Relaxed structures from a DFT study of these cases:
- a regular C-C bond with added 2 F near the interface of SiO2 on the polar faces of 4H-SiC (model 4)
- a regular C-C bond near the interface of SiO2 on the polar faces of 4H-SiC (model 4)

They can include metastable forms and reference structures, such as a clean host or a free molecule. Learned potentials proposed many of the starting structures, and made any amorphous part.

A periodic cell (C92F2H8O62Si118, charge +2), relaxed in r2SCAN:
282
Lattice="11.0972 0 0 -0.4268 11.089 0 -0.2095 -0.4619 25.8273" pbc="T T T"
C 10.209 9.206 0.546
C 8.879 4.114 0.636
C 1.64 0.386 0.697
C 9.732 1.118 0.706
C 6.706 1.913 0.678
C 0.756 3.323 0.696
C 2.183 8.556 0.745
C 7.175 9.95 0.681
C 4.178 10.662 0.73
C 3.761 2.571 0.813
C 5.916 4.705 0.785
C 2.94 5.529 0.764
C -0.052 6.271 0.75
C 8.039 7.029 0.779
C 5.065 7.731 0.817
Si 6.307 0.155 1.247
Si 0.344 1.606 1.328
Si 8.442 2.371 1.284
Si 2.466 3.814 1.339
Si 10.585 4.563 1.328
Si 1.669 6.787 1.29
Si 9.762 7.52 1.298
Si 0.792 9.748 1.299
Si 8.918 10.458 1.252
Si 3.339 0.84 1.361
Si 7.622 5.303 1.356
Si 4.634 6.005 1.35
Si 6.761 8.234 1.382
Si 5.434 3.051 1.501
Si 3.837 8.976 1.505
C 6.345 0.126 3.187
C 0.359 1.595 3.222
C 8.466 2.346 3.201
C 2.485 3.81 3.243
C 10.598 4.554 3.225
C 7.617 5.292 3.248
C 1.657 6.789 3.206
C 9.759 7.521 3.207
C 0.792 9.723 3.204
C 8.908 10.459 3.175
C 3.351 0.845 3.254
C 5.471 3.058 3.337
C 4.65 6.015 3.252
C 6.77 8.253 3.262
C 3.805 8.986 3.339
Si 9.748 1.1 3.831
Si -0.056 6.285 3.837
Si 10.182 9.233 3.84
Si 7.2 9.981 3.842
Si 1.641 0.36 3.857
Si 6.778 1.83 3.875
Si 3.757 2.571 3.902
Si 0.78 3.319 3.86
Si 8.9 4.056 3.86
Si 5.921 4.793 3.902
Si 2.929 5.537 3.855
Si 8.059 7.017 3.864
Si 5.082 7.737 3.909
Si 2.074 8.494 3.877
Si 4.227 10.724 3.889
C 1.639 0.369 5.748
C 9.743 1.106 5.73
C 0.778 3.322 5.747
C 8.896 4.059 5.748
C 2.922 5.545 5.743
C -0.066 6.286 5.731
C 10.176 9.246 5.731
C 7.189 9.987 5.739
C 6.77 1.84 5.764
C 3.768 2.581 5.777
C 5.916 4.803 5.776
C 8.047 7.022 5.75
C 5.063 7.758 5.781
C 2.065 8.505 5.758
C 4.215 10.729 5.771
Si 8.048 0.61 6.394
Si 5.064 1.354 6.413
Si 2.063 2.097 6.394
Si 10.173 2.824 6.386
Si 7.199 3.564 6.402
Si 4.204 4.308 6.389
Si 1.213 5.048 6.369
Si 9.328 5.784 6.376
Si 6.342 6.527 6.402
Si 3.35 7.265 6.392
Si 0.357 8.01 6.378
Si 8.47 8.751 6.373
Si 5.49 9.49 6.406
Si 2.502 10.231 6.391
Si 10.601 10.969 6.372
C 11.025 -0.106 8.263
C 8.04 0.614 8.285
C 5.062 1.356 8.309
C 2.067 2.114 8.284
C 10.167 2.827 8.287
C 7.195 3.571 8.296
C 4.206 4.312 8.271
C 1.209 5.051 8.255
C 9.318 5.789 8.267
C 6.325 6.538 8.281
C 3.343 7.268 8.28
C 0.352 8.018 8.268
C 8.461 8.76 8.263
C 5.479 9.498 8.308
C 2.498 10.238 8.282
Si 1.638 0.391 8.889
Si 9.733 1.104 8.93
Si 6.771 1.848 8.94
Si 3.784 2.596 8.916
Si 0.77 3.341 8.906
Si 8.899 4.07 8.929
Si 5.908 4.812 8.904
Si 2.917 5.535 8.888
Si -0.072 6.283 8.881
Si 8.03 7.032 8.883
Si 5.042 7.773 8.927
Si 2.065 8.51 8.898
Si 10.163 9.265 8.884
Si 7.19 9.989 8.934
Si 4.196 10.727 8.956
C 8.029 7.037 10.745
C 1.638 0.405 10.758
C 9.723 1.095 10.827
C 6.782 1.844 10.823
C 3.804 2.599 10.809
C 0.761 3.342 10.799
C 8.906 4.074 10.829
C 5.912 4.815 10.775
C 2.919 5.511 10.763
C -0.063 6.282 10.752
C 5.033 7.776 10.817
C 2.066 8.503 10.772
C 10.169 9.272 10.756
C 7.189 9.988 10.825
C 4.186 10.731 10.872
Si 9.747 7.535 11.322
Si 3.327 0.905 11.441
Si 0.324 1.611 11.407
Si 5.529 3.095 11.449
Si 2.48 3.783 11.393
Si 7.61 5.323 11.411
Si 4.61 6.037 11.409
Si 1.65 6.763 11.369
Si 6.752 8.268 11.435
Si 0.788 9.764 11.351
Si 6.339 0.133 11.511
Si 8.469 2.356 11.512
Si 10.598 4.603 11.484
Si 3.737 9.003 11.519
Si 8.886 10.454 11.515
C 9.758 7.538 13.133
C 1.695 6.695 13.21
C 0.817 9.787 13.189
C 0.28 1.603 13.262
C 5.69 3.152 13.321
C 2.471 3.642 13.308
C 7.619 5.356 13.283
C 4.587 6.02 13.277
C 6.759 8.248 13.316
C 6.364 0.123 13.382
C 3.235 1.063 13.371
C 8.484 2.371 13.415
C 10.599 4.652 13.471
C 3.712 9.028 13.456
C 8.896 10.409 13.52
H 4.704 2.927 13.709
Si 8.119 7.062 13.831
Si 1.525 0.368 13.889
C 3.077 2.434 13.881
Si 5.925 4.874 13.909
Si 2.918 5.463 13.916
Si -0.006 6.504 13.947
Si 1.915 8.438 13.946
Si 9.723 1.094 14.014
Si 0.656 3.289 13.984
Si 8.843 4.134 14.03
Si 5.056 7.742 13.953
Si 10.334 9.105 13.953
Si 7.125 9.93 14.074
Si 4.652 -0.222 14.19
Si 6.768 1.836 14.167
F 5.138 1.304 15.106
F 3.207 2.55 15.197
C 0.377 8.031 15.161
O 8.451 7.042 15.437
O 1.417 0.443 15.523
O 5.712 4.949 15.526
O 2.821 5.403 15.526
O 9.997 1.123 15.642
O 0.678 3.031 15.608
O 8.633 4.425 15.64
O 5.367 7.523 15.556
O 7.322 1.98 15.725
O 6.815 9.842 15.702
O 4.194 10.184 15.702
Si 0.374 1.523 16.206
H 0.38 8.084 16.243
Si 8.483 5.808 16.505
Si 5.634 6.24 16.533
Si 5.491 10.08 16.672
Si 2.929 5.473 17.146
Si 6.825 1.807 17.258
O 7.072 6.081 17.311
O 9.817 5.8 17.398
O 6.197 0.349 17.481
O 1.479 6.084 17.545
O 4.319 6.273 17.48
O 5.657 2.888 17.553
O 0.529 1.471 17.777
O 3.266 4.075 17.88
O 5.083 9.089 17.906
Si 0.013 6.24 18.247
O 8.048 1.883 18.332
Si 4.563 3.406 18.617
O -0.276 7.806 18.567
O 10.524 10.408 19.19
Si 0.269 0.9 19.267
O 3.927 -0.315 19.37
O 3.871 2.236 19.442
Si 4.638 9.621 19.385
O 0.065 5.274 19.561
Si 0.016 8.975 19.648
O 5.441 4.307 19.664
O 1.612 9.037 19.837
O 10.187 1.823 19.888
Si 8.562 1.961 19.875
Si 3.268 0.94 20.137
O 1.651 0.974 20.094
O 5.921 10.199 20.123
O 2.279 6.496 20.261
O 4.079 8.397 20.3
O 7.966 3.387 20.42
Si 2.564 8.043 20.684
Si 1.109 5.473 20.764
O 8.094 0.775 20.891
Si 6.469 3.879 20.854
O 8.199 9.225 20.939
O 10.564 8.479 21.092
Si 7.103 10.383 21.16
O 1.832 4.161 21.39
O 5.842 2.578 21.581
O 3.709 1.026 21.712
O 8.579 6.718 21.724
Si 9.14 8.234 21.785
O 6.532 5.12 21.891
O 0.41 6.172 22.05
O 2.162 8.209 22.265
Si 4.598 2.128 22.48
Si 7.485 6.09 22.744
O 6.601 10.087 22.676
O 3.801 3.47 22.924
Si 2.471 4.351 22.884
Si 1.404 7.002 23.053
O 2.631 5.927 23.322
O 6.639 7.363 23.385
O 9.182 8.537 23.4
Si 6.261 8.926 23.742
O 5.209 1.519 23.871
O 8.23 5.175 23.904
O 7.659 2.539 24.048
O 4.653 9.02 23.961
O 2.97 -0.343 24.135
O 0.964 1.412 24.099
O 10.126 3.268 24.085
O 1.505 3.895 24.079
O -0.012 10.032 24.065
O 0.337 7.439 24.201
Si 10.375 8.655 24.494
Si 8.653 3.73 24.561
Si 1.466 -0.008 24.657
Si 0.474 2.84 24.666
Si 6.267 2.265 24.835
Si 3.469 9.626 24.855
O 7.05 9.433 25.077
O 5.735 3.829 25.207
O 2.449 8.33 25.2
H 9.529 0.662 25.433
H 3.619 2.12 25.546
H 2.764 5.079 25.5
H -0.264 5.793 25.483
H 7.788 6.57 25.515
H 4.802 7.278 25.551

A periodic cell (C92F2H8O62Si118, charge +2), relaxed in r2SCAN:
282
Lattice="11.0972 0 0 -0.4268 11.089 0 -0.2095 -0.4619 25.8273" pbc="T T T"
C 10.213 9.215 0.549
C 8.886 4.122 0.643
C 1.643 0.395 0.703
C 9.736 1.126 0.714
C 6.715 1.921 0.69
C 0.761 3.332 0.706
C 7.177 9.964 0.686
C 4.18 10.671 0.737
C 3.768 2.58 0.822
C 5.921 4.72 0.803
C 2.944 5.54 0.772
C -0.046 6.282 0.758
C 8.044 7.037 0.787
C 5.07 7.742 0.823
C 2.181 8.566 0.759
Si 6.315 0.156 1.247
Si 8.92 10.461 1.247
Si 0.35 1.611 1.332
Si 8.452 2.376 1.292
Si 2.477 3.823 1.342
Si 10.593 4.572 1.332
Si 4.643 6.012 1.35
Si 1.677 6.794 1.293
Si 9.767 7.525 1.3
Si 0.802 9.751 1.3
Si 3.347 0.847 1.363
Si 7.628 5.309 1.361
Si 6.769 8.242 1.379
Si 5.444 3.062 1.506
Si 3.84 8.977 1.505
C 6.347 0.137 3.194
C 0.36 1.607 3.229
C 8.469 2.358 3.211
C 2.486 3.823 3.249
C 10.599 4.567 3.231
C 1.657 6.801 3.214
C 9.76 7.534 3.215
C 0.791 9.734 3.21
C 8.909 10.47 3.18
C 3.351 0.856 3.259
C 5.474 3.07 3.345
C 7.622 5.304 3.258
C 4.652 6.027 3.259
C 6.773 8.265 3.267
C 3.806 8.996 3.344
Si 1.638 0.371 3.85
Si 9.747 1.113 3.828
Si 2.927 5.554 3.846
Si -0.058 6.302 3.833
Si 10.18 9.248 3.837
Si 7.2 9.996 3.836
Si 6.777 1.843 3.871
Si 3.755 2.584 3.893
Si 0.778 3.335 3.851
Si 8.9 4.072 3.86
Si 5.922 4.809 3.895
Si 8.059 7.034 3.862
Si 5.081 7.753 3.902
Si 2.071 8.509 3.869
Si 4.225 10.737 3.879
C 1.638 0.376 5.749
C 9.744 1.115 5.741
C 0.776 3.335 5.746
C 2.921 5.559 5.743
C -0.066 6.298 5.737
C 10.176 9.255 5.741
C 7.195 9.999 5.749
C 6.774 1.852 5.772
C 3.767 2.592 5.779
C 8.897 4.07 5.759
C 5.92 4.815 5.78
C 8.049 7.033 5.761
C 5.067 7.77 5.785
C 2.064 8.517 5.761
C 4.217 10.739 5.771
Si 11.026 -0.11 6.368
Si 8.047 0.625 6.391
Si 5.065 1.366 6.392
Si 2.052 2.107 6.368
Si 10.171 2.837 6.377
Si 7.197 3.579 6.394
Si 4.201 4.327 6.364
Si 1.21 5.063 6.354
Si 9.326 5.797 6.373
Si 6.342 6.54 6.393
Si 3.349 7.283 6.374
Si 0.356 8.023 6.372
Si 8.471 8.763 6.372
Si 5.493 9.504 6.39
Si 2.502 10.244 6.376
C 11.026 -0.101 8.277
C 8.04 0.63 8.311
C 5.063 1.369 8.303
C 2.05 2.119 8.263
C 10.165 2.837 8.296
C 7.192 3.584 8.312
C 4.2 4.329 8.255
C 1.207 5.064 8.252
C 9.318 5.795 8.279
C 6.325 6.547 8.291
C 3.347 7.288 8.274
C 0.355 8.026 8.279
C 8.465 8.765 8.28
C 5.49 9.511 8.306
C 2.504 10.251 8.284
Si 3.763 2.606 8.836
Si 2.916 5.555 8.849
Si 1.643 0.397 8.87
Si 9.743 1.112 8.925
Si 6.765 1.864 8.927
Si 0.77 3.353 8.88
Si 8.903 4.077 8.923
Si 5.898 4.821 8.881
Si -0.07 6.29 8.873
Si 8.034 7.032 8.881
Si 5.048 7.789 8.903
Si 2.071 8.521 8.883
Si 10.171 9.266 8.885
Si 7.199 9.995 8.926
Si 4.208 10.734 8.924
C 3.751 2.611 10.716
C 2.914 5.551 10.738
C 1.652 0.414 10.76
C 9.734 1.106 10.847
C 0.756 3.361 10.799
C 5.881 4.822 10.791
C -0.067 6.29 10.759
C 8.024 7.025 10.762
C 5.041 7.803 10.809
C 2.074 8.524 10.775
C 10.179 9.271 10.776
C 7.203 9.997 10.842
C 6.76 1.871 10.887
C 8.902 4.076 10.851
C 4.213 10.743 10.873
Si 5.428 3.101 11.334
Si 2.471 3.834 11.312
Si 9.748 7.529 11.329
Si 3.351 0.913 11.378
Si 0.354 1.622 11.395
Si 7.594 5.302 11.408
Si 4.595 6.08 11.372
Si 1.642 6.786 11.352
Si 6.767 8.264 11.42
Si 0.801 9.773 11.36
Si 6.367 0.13 11.499
Si 8.486 2.357 11.499
Si 10.6 4.612 11.49
Si 3.746 9.013 11.486
Si 8.911 10.454 11.507
C 4.543 6.131 13.247
C 1.678 6.736 13.202
C 9.741 7.518 13.153
C 0.854 9.833 13.209
C 0.374 1.62 13.253
C 4.943 3.259 13.301
C 2.546 3.7 13.294
C 7.529 5.254 13.299
C 6.777 8.219 13.315
C 6.422 0.077 13.415
C 3.402 1.154 13.374
C 8.555 2.346 13.44
C 3.584 2.679 13.475
C 10.619 4.634 13.512
C 3.728 9.059 13.475
C 8.935 10.404 13.556
Si 8.097 7.004 13.827
Si 1.672 0.445 13.879
Si 5.75 4.95 13.895
Si 2.902 5.525 13.881
Si 5.066 7.783 13.937
Si 9.876 1.069 14.018
Si 0.78 3.293 13.972
Si -0.009 6.504 13.957
Si 1.897 8.464 13.954
Si 10.357 9.111 13.952
Si 4.237 10.819 14.028
Si 8.848 4.125 14.059
Si 7.181 9.852 14.088
Si 7.171 1.526 14.247
F 5.748 2.451 14.346
C 0.379 8.034 15.17
O 8.424 6.963 15.434
O 1.545 0.462 15.519
O 5.626 4.948 15.517
O 2.812 5.395 15.498
O 5.344 7.539 15.542
O 10.13 1.161 15.642
O 0.851 3.038 15.602
O 8.556 4.345 15.671
O 6.799 9.796 15.709
O 4.331 10.707 15.66
O 7.382 1.649 15.83
F 3.666 2.352 15.848
Si 0.524 1.544 16.212
H 0.362 8.096 16.252
H 4.447 2.487 16.381
Si 8.435 5.751 16.523
Si 5.58 6.258 16.527
Si 5.498 10.146 16.667
Si 2.904 5.453 17.127
O 7.012 6.049 17.302
Si 6.885 1.72 17.377
O 9.764 5.737 17.418
O 5.6 2.748 17.472
O 1.428 5.99 17.523
O 4.26 6.317 17.456
O 6.336 0.255 17.666
O 0.595 1.481 17.792
O 4.906 9.118 17.78
O 3.338 4.095 17.901
Si -0.024 6.181 18.255
O 8.073 2.009 18.4
O -0.297 7.756 18.541
Si 4.598 3.384 18.645
O -0.541 10.375 19.138
Si 0.309 0.86 19.264
Si 4.622 9.563 19.344
O 3.98 -0.316 19.432
O 3.887 2.229 19.459
O 5.607 4.229 19.591
O 0.03 5.229 19.576
Si 0.023 8.933 19.614
O 1.623 8.992 19.761
O 10.216 1.752 19.915
Si 8.605 1.95 19.954
O 5.994 9.983 20.027
O 1.679 0.932 20.108
Si 3.293 0.93 20.183
O 2.244 6.449 20.222
O 4.061 8.317 20.215
O 8.058 3.366 20.551
Si 2.548 7.994 20.638
O 8.02 0.727 20.834
Si 1.084 5.439 20.777
Si 6.536 3.86 20.896
O 8.282 9.239 20.933
O -0.498 8.442 21.065
Si 7.101 10.306 21.121
O 1.823 4.136 21.399
O 5.847 2.575 21.577
O 3.723 1.041 21.745
O 8.581 6.719 21.718
Si 9.181 8.22 21.793
O 6.537 5.134 21.879
O 0.406 6.157 22.056
O 2.159 8.189 22.212
Si 4.616 2.142 22.513
O 6.572 10.042 22.623
Si 7.493 6.098 22.756
O 3.822 3.494 22.913
Si 2.474 4.35 22.894
Si 1.409 7.003 23.048
O 2.638 5.931 23.299
O 6.637 7.361 23.383
O 9.21 8.53 23.396
Si 6.249 8.923 23.749
O 5.231 1.531 23.886
O 8.238 5.175 23.897
O 7.67 2.548 24.049
O 4.643 9.027 23.953
O 2.974 -0.334 24.138
O 0.968 1.419 24.101
O 10.138 3.282 24.086
O 1.519 3.894 24.088
O -0.005 10.04 24.064
O 0.351 7.45 24.191
Si 10.389 8.664 24.511
Si 8.665 3.735 24.576
Si 1.47 0.001 24.67
Si 0.48 2.845 24.684
Si 6.287 2.278 24.862
Si 3.469 9.633 24.87
O 7.049 9.444 25.062
O 5.745 3.837 25.213
O 2.457 8.335 25.2
H 9.531 0.675 25.441
H 2.77 5.089 25.508
H -0.263 5.802 25.491
H 7.792 6.579 25.524
H 3.626 2.131 25.556
H 4.803 7.288 25.558

A periodic cell (C92F2H8O62Si118, charge -1, net moment 1 μB), relaxed in r2SCAN:
282
Lattice="11.0972 0 0 -0.4268 11.089 0 -0.2095 -0.4619 25.8273" pbc="T T T"
C 10.206 9.207 0.548
C 8.882 4.109 0.641
C 1.642 0.384 0.699
C 9.732 1.113 0.71
C 6.708 1.907 0.676
C 0.76 3.321 0.696
C 7.174 9.952 0.696
C 4.177 10.656 0.733
C 3.765 2.565 0.816
C 5.916 4.707 0.798
C 2.941 5.525 0.765
C -0.051 6.269 0.751
C 8.039 7.024 0.784
C 5.067 7.728 0.818
C 2.179 8.551 0.753
Si 6.311 0.143 1.254
Si 0.346 1.599 1.333
Si 8.445 2.361 1.292
Si 2.475 3.808 1.345
Si 10.59 4.559 1.334
Si 1.673 6.778 1.295
Si 9.763 7.512 1.302
Si 0.799 9.738 1.301
Si 8.916 10.451 1.261
Si 3.344 0.833 1.367
Si 7.623 5.295 1.364
Si 4.639 5.997 1.354
Si 6.765 8.228 1.385
Si 5.441 3.047 1.505
Si 3.837 8.962 1.506
C 6.342 0.122 3.188
C 0.356 1.592 3.221
C 8.463 2.341 3.202
C 2.483 3.805 3.242
C 10.596 4.55 3.224
C 1.655 6.783 3.207
C 9.757 7.517 3.207
C 0.788 9.718 3.202
C 8.906 10.455 3.178
C 3.348 0.839 3.253
C 5.47 3.053 3.337
C 7.618 5.287 3.251
C 4.649 6.01 3.253
C 6.769 8.248 3.262
C 3.803 8.979 3.337
Si 9.743 1.098 3.835
Si -0.061 6.284 3.839
Si 10.177 9.232 3.844
Si 7.195 9.979 3.844
Si 1.634 0.355 3.857
Si 6.772 1.827 3.88
Si 3.752 2.566 3.901
Si 0.775 3.317 3.86
Si 8.896 4.054 3.866
Si 5.918 4.791 3.903
Si 2.924 5.535 3.855
Si 8.055 7.017 3.868
Si 5.077 7.735 3.909
Si 2.068 8.491 3.874
Si 4.221 10.72 3.888
C 1.634 0.359 5.741
C 9.74 1.099 5.73
C 0.775 3.315 5.74
C 8.894 4.05 5.749
C 2.92 5.537 5.737
C -0.069 6.278 5.728
C 10.172 9.237 5.731
C 7.19 9.98 5.737
C 6.769 1.832 5.763
C 3.765 2.571 5.769
C 5.916 4.793 5.772
C 8.046 7.014 5.75
C 5.064 7.749 5.775
C 2.061 8.497 5.751
C 4.212 10.718 5.764
Si 8.043 0.605 6.4
Si 5.06 1.346 6.407
Si 2.054 2.089 6.385
Si 10.169 2.819 6.39
Si 7.194 3.557 6.405
Si 4.2 4.302 6.382
Si 1.208 5.042 6.366
Si 9.323 5.777 6.379
Si 6.338 6.518 6.401
Si 3.347 7.261 6.382
Si 0.352 8.003 6.377
Si 8.465 8.745 6.378
Si 5.489 9.483 6.401
Si 2.497 10.224 6.385
Si 10.594 10.962 6.376
C 1.207 5.042 8.246
C 11.02 -0.119 8.264
C 8.037 0.607 8.291
C 5.058 1.344 8.293
C 2.056 2.099 8.263
C 10.165 2.818 8.287
C 7.192 3.558 8.297
C 4.202 4.298 8.255
C 9.314 5.775 8.266
C 6.323 6.52 8.277
C 3.344 7.261 8.261
C 0.348 8.005 8.264
C 8.457 8.745 8.267
C 5.484 9.485 8.294
C 2.496 10.227 8.27
Si 1.637 0.378 8.885
Si 9.733 1.094 8.939
Si 6.761 1.836 8.946
Si 3.77 2.578 8.89
Si 0.774 3.329 8.905
Si 8.899 4.054 8.935
Si 5.902 4.79 8.904
Si 2.92 5.526 8.869
Si -0.073 6.266 8.879
Si 8.027 7.012 8.887
Si 5.046 7.76 8.913
Si 2.066 8.496 8.883
Si 10.162 9.249 8.887
Si 7.19 9.978 8.938
Si 4.2 10.71 8.94
C 1.638 0.391 10.746
C 2.922 5.516 10.729
C -0.07 6.265 10.745
C 2.064 8.492 10.749
C 9.72 1.093 10.837
C 6.755 1.838 10.833
C 3.769 2.574 10.753
C 0.768 3.337 10.792
C 8.9 4.06 10.832
C 5.893 4.789 10.777
C 8.018 7.012 10.751
C 5.039 7.765 10.798
C 10.164 9.254 10.757
C 7.189 9.982 10.832
C 4.197 10.706 10.839
Si 1.649 6.748 11.342
Si 9.744 7.51 11.32
Si 0.792 9.751 11.341
Si 3.344 0.872 11.433
Si 0.339 1.605 11.403
Si 5.456 3.061 11.441
Si 2.497 3.791 11.389
Si 7.593 5.285 11.415
Si 4.611 6.029 11.387
Si 6.756 8.255 11.425
Si 6.333 0.121 11.514
Si 8.444 2.343 11.52
Si 10.605 4.576 11.49
Si 3.74 8.98 11.478
Si 8.894 10.447 11.514
C 9.739 7.506 13.133
C 1.684 6.689 13.181
C 0.835 9.795 13.172
C 0.317 1.61 13.254
C 5.249 3.038 13.338
C 2.617 3.662 13.304
C 7.552 5.274 13.297
C 4.587 6.041 13.257
C 6.764 8.243 13.311
C 6.336 0.103 13.402
C 3.368 1.058 13.362
C 8.4 2.357 13.419
C 3.712 8.985 13.419
C 10.64 4.6 13.489
C 8.908 10.414 13.529
C 3.739 2.598 13.568
Si 8.083 7.018 13.811
Si 1.631 0.414 13.853
Si 5.789 4.772 13.883
Si 2.926 5.46 13.853
Si -0.009 6.473 13.923
Si 5.063 7.728 13.918
Si 1.901 8.429 13.904
Si 10.34 9.108 13.925
Si 9.72 1.129 13.993
Si 0.845 3.269 13.953
Si 8.842 4.091 14.019
Si 7.128 9.938 14.06
Si 4.179 10.777 14.062
Si 6.569 1.834 14.232
C 0.379 8.013 15.134
F 5.178 1.46 15.241
O 8.424 7.025 15.425
O 1.369 0.341 15.483
O 5.659 4.905 15.522
O 2.824 5.438 15.493
O 5.363 7.507 15.535
O 10.014 1.223 15.618
O 0.894 2.979 15.596
O 8.669 4.412 15.645
O 4.191 10.247 15.641
O 7.354 2.014 15.736
O 6.81 9.845 15.701
Si 0.43 1.5 16.152
H 0.385 8.086 16.215
Si 8.482 5.793 16.48
Si 5.632 6.218 16.491
Si 5.468 10.125 16.62
F 3.093 1.636 16.966
H 2.97 2.563 17.054
Si 2.945 5.494 17.093
Si 6.855 1.809 17.252
O 7.062 6.046 17.288
O 9.8 5.831 17.416
O 6.208 0.359 17.486
O 4.33 6.275 17.476
O 1.492 6.062 17.552
O 0.453 1.471 17.747
O 5.735 2.914 17.652
O 3.314 4.074 17.83
O 5.025 9.137 17.862
Si 0.019 6.256 18.228
O 8.08 1.852 18.343
O -0.234 7.827 18.561
Si 4.614 3.456 18.653
Si 0.264 0.923 19.237
O 10.523 10.426 19.207
Si 4.641 9.674 19.346
O 3.959 -0.234 19.376
O 3.882 2.356 19.543
O 0.073 5.313 19.566
Si 0.028 8.996 19.645
O 5.455 4.391 19.701
O 10.196 1.832 19.919
Si 8.57 1.957 19.88
O 1.62 9.091 19.853
O 1.659 1.025 20.049
Si 3.273 1.007 20.132
O 5.955 10.194 20.082
O 2.291 6.544 20.256
O 4.08 8.459 20.284
O 7.963 3.385 20.421
Si 2.576 8.089 20.685
Si 1.124 5.518 20.76
O 8.096 0.779 20.909
Si 6.48 3.901 20.871
O 8.213 9.229 20.938
O 10.574 8.484 21.083
Si 7.106 10.38 21.152
O 1.849 4.203 21.378
O 5.833 2.603 21.586
O 3.69 1.054 21.72
O 8.598 6.726 21.737
Si 9.155 8.245 21.791
O 6.559 5.128 21.919
O 0.432 6.207 22.052
O 2.181 8.235 22.269
Si 4.59 2.148 22.49
O 6.59 10.075 22.658
Si 7.513 6.098 22.77
O 3.79 3.489 22.934
Si 2.463 4.374 22.887
Si 1.421 7.034 23.068
O 2.64 5.948 23.326
O 6.653 7.368 23.391
O 9.192 8.557 23.399
Si 6.262 8.932 23.755
O 5.212 1.531 23.867
O 8.264 5.175 23.912
O 7.654 2.547 24.043
O 4.653 9.021 23.955
O 2.974 -0.353 24.135
O 1.005 1.425 24.098
O 10.122 3.235 24.086
O 1.469 3.921 24.053
O -0.017 10.053 24.067
O 0.334 7.462 24.195
Si 10.373 8.676 24.514
Si 8.659 3.719 24.581
Si 1.477 -0.003 24.672
Si 0.479 2.839 24.677
Si 6.269 2.269 24.849
Si 3.471 9.617 24.868
O 7.054 9.441 25.074
O 5.735 3.829 25.206
O 2.457 8.318 25.19
H 9.525 0.657 25.437
H 3.621 2.115 25.549
H 2.768 5.073 25.503
H -0.267 5.79 25.484
H 7.787 6.568 25.522
H 4.803 7.272 25.553
